Relaxed structures: P63/mmc InGaO3(10-12) on R-3m RbSmO2(10-11)

2 cells of InGaO3(10-12) on 4 of RbSmO2(10-11), with [1-210] along [01-1-1]; the film is strained by +4.4% and +1.8% in the plane and −2.6% along its normal. The learned potential PET-MAD placed the film on the substrate, for up to three pairs of terminations. DFT then relaxed up to 6 Å on each side of the interface, with the rest of the substrate held and the rest of the film rigid, and the same atoms of each slab alone.

The interface (28 Ga, 28 In, 132 O, 24 Rb and 24 Sm atoms), relaxed in r2SCAN+rVV10:
236
Lattice="-1.786 6.5847 0 -12.5021 -6.5847 0 0 0 50.4" pbc="T T F"
Rb -10.712 -1.612 6.713
Rb -3.568 -1.612 6.713
O -12.434 -0.363 8.382
O -8.997 -0.393 8.407
O -5.29 -0.363 8.382
O -1.853 -0.393 8.407
Sm -12.507 -5.997 9.246
Sm -7.148 0.588 9.246
Sm -10.713 0.693 9.332
Sm -3.569 0.693 9.332
O -10.742 -4.587 10.033
O -8.904 1.975 10.045
O -5.383 1.998 10.033
O -1.76 1.975 10.045
Rb -12.515 -2.428 10.34
Rb -5.37 -2.429 10.34
Rb -8.918 -2.408 10.385
Rb -3.56 4.177 10.385
O -10.718 -0.114 11.333
O -7.139 -0.143 11.289
O -3.574 -0.114 11.333
O -1.781 6.442 11.289
Sm -10.726 -5.42 12.148
Sm -5.368 1.165 12.148
Sm -8.922 1.163 12.153
Sm -1.778 1.163 12.153
O -12.503 -4.199 12.977
O -8.931 -4.194 12.972
O -7.145 2.386 12.977
O -3.573 2.39 12.972
Rb -10.716 -1.938 13.559
Rb -7.144 -1.938 13.559
Rb -5.358 4.647 13.559
Rb -1.786 4.647 13.559
O -12.502 0.271 14.252
O -8.93 0.271 14.252
O -5.358 0.271 14.252
O -1.786 0.271 14.252
Sm -12.502 -4.988 15.086
Sm -10.716 1.597 15.086
Sm -7.144 1.597 15.086
Sm -3.572 1.597 15.086
O -10.716 -3.662 15.92
O -7.144 -3.662 15.92
O -5.358 2.923 15.92
O -1.786 2.923 15.92
Rb -12.502 -1.453 16.614
Rb -8.93 -1.453 16.614
Rb -5.358 -1.453 16.614
Rb -3.572 5.131 16.614
O -12.502 -5.829 17.308
O -10.716 0.755 17.308
O -7.144 0.756 17.308
O -3.572 0.756 17.308
Sm -10.716 -4.503 18.141
Sm -8.93 2.081 18.141
Sm -5.358 2.081 18.141
Sm -1.786 2.081 18.141
O -12.502 -3.178 18.975
O -8.93 -3.178 18.975
O -7.144 3.407 18.975
O -3.572 3.407 18.975
Rb -10.716 -0.969 19.669
Rb -7.144 -0.969 19.669
Rb -3.572 -0.969 19.669
Rb -1.786 5.616 19.669
O -10.729 -5.377 20.338
O -1.802 1.232 20.341
O -5.36 1.272 20.327
O -8.901 1.229 20.359
Sm -12.494 -4.085 21.169
Sm -8.915 -4.074 21.221
Sm -3.588 2.548 21.178
Sm -7.152 2.56 21.199
O -7.18 -2.759 22.025
O -5.301 3.906 22.019
O -1.79 3.846 22.096
O -10.737 -2.822 22.159
Rb -5.305 -0.488 22.454
Rb -12.584 -0.604 22.67
Rb -1.844 -0.45 23.012
Rb -8.746 -0.555 23.07
O -12.593 -4.972 23.29
O -10.697 1.569 23.373
O -7.035 1.765 23.418
O -3.624 1.768 23.412
Sm -1.804 2.984 24.138
Sm -10.753 -3.873 24.241
Sm -5.363 3.267 24.208
Sm -7.049 -3.592 24.261
O -5.381 -2.122 24.508
O -12.509 -2.573 25.126
O -9.161 -2.619 25.238
O -3.411 4.346 25.151
Rb -10.978 -0.403 25.449
Rb -5.859 0.224 25.434
O -8.376 -0.042 26.212
O -11.588 -4.679 26.449
O -6.828 -3.509 26.565
O -4.691 2.456 26.854
Ga -12.485 -3.009 26.973
O -3.632 -0.743 27.031
In -8.378 -2.021 27.086
In -3.592 4.521 27.203
O -12.614 -1.17 27.429
Ga -11.687 -6.155 27.478
In -9.243 1.332 27.48
In -2.935 1.182 27.621
O -1.795 3.036 27.571
O -0.99 -0.009 27.768
Ga -5.072 -1.167 28.135
Ga -6.025 2.167 28.104
O -8.647 -3.74 28.638
O -6.816 -1.487 28.639
O -9.704 -0.531 28.595
O -11.375 -2.832 28.684
O -5.025 0.658 28.766
O -7.622 1.644 28.849
O -6.048 3.889 28.811
O -12.269 0.75 28.922
Ga -11.56 -1.004 29.265
Ga -10.408 -4.133 29.524
O -3.494 4.458 29.476
O -2.648 1.248 29.719
In -1.65 3.203 29.913
In -7.006 -3.349 29.964
In -8.114 -0.169 30.023
In -0.876 -0.116 29.987
O -12.478 -4.716 30.336
O -13.317 -1.413 30.286
Ga -4.409 0.791 30.535
Ga -5.214 4.084 30.46
O -8.016 -1.903 31.235
O -10.567 -0.762 31.199
O -3.52 -0.772 31.196
O -6.167 0.33 31.231
O -8.942 1.44 31.235
O -4.477 2.548 31.233
O -7.046 3.653 31.23
O -9.716 -4.031 31.28
Ga -9.826 -2.317 32.084
O -0.938 -0.145 32.113
Ga -10.719 0.976 32.084
O -1.831 3.147 32.113
In -12.533 -4.731 32.487
In -13.426 -1.439 32.487
In -6.282 -1.442 32.485
In -7.175 1.85 32.485
O -11.624 -2.734 32.861
Ga -2.733 -0.569 32.891
O -12.517 0.558 32.861
Ga -3.626 2.723 32.891
O -4.501 -0.991 33.724
O -2.774 1.181 33.708
O -5.394 2.301 33.724
O -3.667 4.473 33.708
O -6.366 -3.234 33.776
O -8.983 -2.114 33.795
O -7.259 0.059 33.776
O -9.876 1.178 33.795
O -12.639 -4.777 34.641
Ga -8.132 -3.656 34.612
O -13.532 -1.485 34.641
Ga -9.025 -0.364 34.612
In -11.732 -2.778 35.015
In -12.626 0.514 35.015
In -5.481 0.511 35.014
In -6.374 3.803 35.014
O -9.93 -4.074 35.39
O -10.823 -0.782 35.39
Ga -1.932 1.384 35.419
Ga -2.825 4.676 35.419
O -1.081 -0.159 36.236
O -1.974 3.133 36.236
O -7.29 -3.454 36.323
O -5.565 -1.281 36.304
O -8.183 -0.161 36.323
O -3.7 0.962 36.252
O -6.458 2.011 36.304
O -4.593 4.254 36.252
Ga -7.332 -1.704 37.141
Ga -8.225 1.589 37.141
O -11.838 -2.825 37.17
O -12.731 0.468 37.17
In -10.039 -4.118 37.544
In -10.932 -0.826 37.544
In -3.788 -0.829 37.542
In -4.681 2.463 37.542
O -9.129 -2.121 37.918
Ga -0.238 0.044 37.948
O -10.022 1.171 37.918
Ga -1.131 3.336 37.948
O -12.811 -4.798 38.761
O -13.704 -1.506 38.761
O -6.469 -1.489 38.792
O -2.05 -0.391 38.829
O -4.765 0.69 38.848
O -7.362 1.803 38.792
O -2.942 2.901 38.829
O -5.658 3.983 38.848
Ga -6.558 0.253 39.519
Ga -7.451 3.545 39.519
O -10.142 -4.178 39.708
O -11.035 -0.886 39.708
In -9.279 -2.191 40.053
In -10.172 1.101 40.053
In -2.957 1.167 40.123
In -3.85 4.46 40.123
O -7.453 -3.488 40.305
O -8.346 -0.195 40.305
Ga -12.017 -4.667 40.546
Ga -12.909 -1.374 40.546
O -11.983 -2.898 41.26
O -12.876 0.394 41.26
O -5.94 0.435 41.291
O -1.237 1.43 41.311
O -6.833 3.728 41.291
O -2.13 4.723 41.311
O -3.298 -0.618 41.496
O -4.191 2.675 41.496
Ga -5.003 -1.079 41.99
Ga -5.896 2.213 41.99
O -9.083 -2.151 42.268
O -9.976 1.141 42.268
In -7.223 -3.432 42.429
In -8.116 -0.14 42.429
Ga -10.908 -2.634 42.832
Ga -11.801 0.659 42.832
In -1.607 0.119 42.948
In -2.5 3.411 42.948
O -6.502 -1.478 43.044
O -7.395 1.814 43.044
O -10.672 -4.337 43.428
O -11.565 -1.044 43.428
O -2.407 1.694 43.928
O -3.3 4.987 43.928

The strained slab of P63/mmc InGaO3(10-12) alone (28 Ga, 28 In and 84 O atoms), relaxed in r2SCAN+rVV10:
140
Lattice="-1.786 6.5847 0 -12.5021 -6.5847 0 0 0 32" pbc="T T F"
O -7.639 -4.023 7.098
O -8.535 -0.732 7.098
O -11.866 -4.587 7.59
O -12.759 -1.295 7.59
O -3.527 -0.859 7.998
O -4.42 2.433 7.998
In -8.416 -2.443 8.072
In -9.309 0.85 8.072
Ga -12.524 -2.999 8.185
Ga -13.417 0.294 8.185
In -2.799 1.096 8.577
In -3.692 4.389 8.577
O -0.943 -0.183 8.744
O -1.836 3.109 8.744
Ga -5.028 -1.258 9.037
Ga -5.92 2.035 9.037
O -6.735 -1.72 9.522
O -7.628 1.573 9.522
O -8.799 -3.748 9.72
O -9.693 -0.455 9.721
O -5 0.515 9.739
O -12.327 0.565 9.75
O -5.893 3.807 9.739
O -11.435 -2.727 9.75
Ga -10.513 -4.252 10.469
Ga -11.406 -0.959 10.469
O -2.579 1.151 10.703
O -3.472 4.445 10.703
In -7.071 -3.505 10.892
In -7.963 -0.212 10.892
In -0.75 -0.142 10.96
In -1.644 3.15 10.96
O -12.385 -4.737 11.303
O -13.278 -1.446 11.303
Ga -4.359 0.701 11.497
Ga -5.252 3.994 11.496
O -7.987 -1.948 12.191
O -3.556 -0.849 12.221
O -6.155 0.266 12.171
O -8.88 1.345 12.191
O -4.45 2.443 12.222
O -7.048 3.559 12.171
O -9.721 -4.125 12.259
O -10.614 -0.832 12.259
Ga -9.791 -2.383 13.068
O -0.903 -0.211 13.097
Ga -10.684 0.91 13.068
O -1.796 3.081 13.097
In -12.498 -4.797 13.472
In -13.391 -1.505 13.472
In -6.247 -1.508 13.47
In -7.14 1.784 13.47
O -11.589 -2.8 13.846
O -12.482 0.492 13.846
Ga -2.698 -0.635 13.876
Ga -3.591 2.657 13.876
O -4.466 -1.057 14.709
O -2.74 1.114 14.692
O -5.359 2.235 14.709
O -3.633 4.407 14.692
O -6.331 -3.3 14.761
O -8.948 -2.18 14.779
O -7.224 -0.007 14.761
O -9.841 1.112 14.779
O -12.604 -4.843 15.626
Ga -8.098 -3.723 15.597
O -13.497 -1.551 15.626
Ga -8.991 -0.43 15.597
In -11.698 -2.845 16
In -12.591 0.448 16
In -5.446 0.444 15.998
In -6.34 3.737 15.998
O -9.895 -4.14 16.375
O -10.788 -0.848 16.375
Ga -1.897 1.318 16.404
Ga -2.79 4.61 16.404
O -1.046 -0.225 17.221
O -3.665 0.896 17.237
O -1.939 3.067 17.221
O -4.559 4.188 17.237
O -7.255 -3.52 17.308
O -5.53 -1.347 17.289
O -8.148 -0.227 17.308
O -6.423 1.945 17.289
Ga -7.297 -1.77 18.125
Ga -8.19 1.522 18.125
O -11.804 -2.891 18.155
O -12.697 0.401 18.155
In -10.004 -4.184 18.529
In -10.897 -0.892 18.529
In -3.753 -0.895 18.527
In -4.646 2.397 18.527
O -9.095 -2.187 18.903
Ga -0.204 -0.022 18.933
O -9.988 1.105 18.903
Ga -1.097 3.27 18.933
O -12.776 -4.864 19.746
O -13.669 -1.572 19.746
O -6.434 -1.556 19.777
O -2.015 -0.457 19.814
O -4.73 0.624 19.833
O -7.327 1.737 19.777
O -2.908 2.835 19.814
O -5.623 3.916 19.833
Ga -6.523 0.187 20.503
Ga -7.416 3.479 20.503
O -10.108 -4.244 20.693
O -11.001 -0.952 20.693
In -9.245 -2.257 21.038
In -10.138 1.035 21.038
In -2.922 1.101 21.107
In -3.815 4.394 21.107
O -7.418 -3.554 21.29
O -8.311 -0.261 21.29
Ga -11.982 -4.733 21.531
Ga -12.875 -1.44 21.531
O -11.948 -2.964 22.244
O -12.841 0.328 22.244
O -5.905 0.369 22.275
O -1.202 1.364 22.296
O -6.798 3.662 22.275
O -2.095 4.657 22.296
O -3.263 -0.684 22.481
O -4.156 2.609 22.481
Ga -4.968 -1.145 22.975
Ga -5.861 2.147 22.975
O -9.049 -2.217 23.253
O -9.941 1.075 23.253
In -7.188 -3.498 23.414
In -8.081 -0.206 23.414
Ga -10.873 -2.7 23.817
Ga -11.766 0.593 23.817
In -1.572 0.053 23.933
In -2.465 3.345 23.933
O -6.467 -1.544 24.029
O -7.36 1.748 24.029
O -10.637 -4.403 24.413
O -11.53 -1.11 24.413
O -2.373 1.628 24.913
O -3.265 4.921 24.913
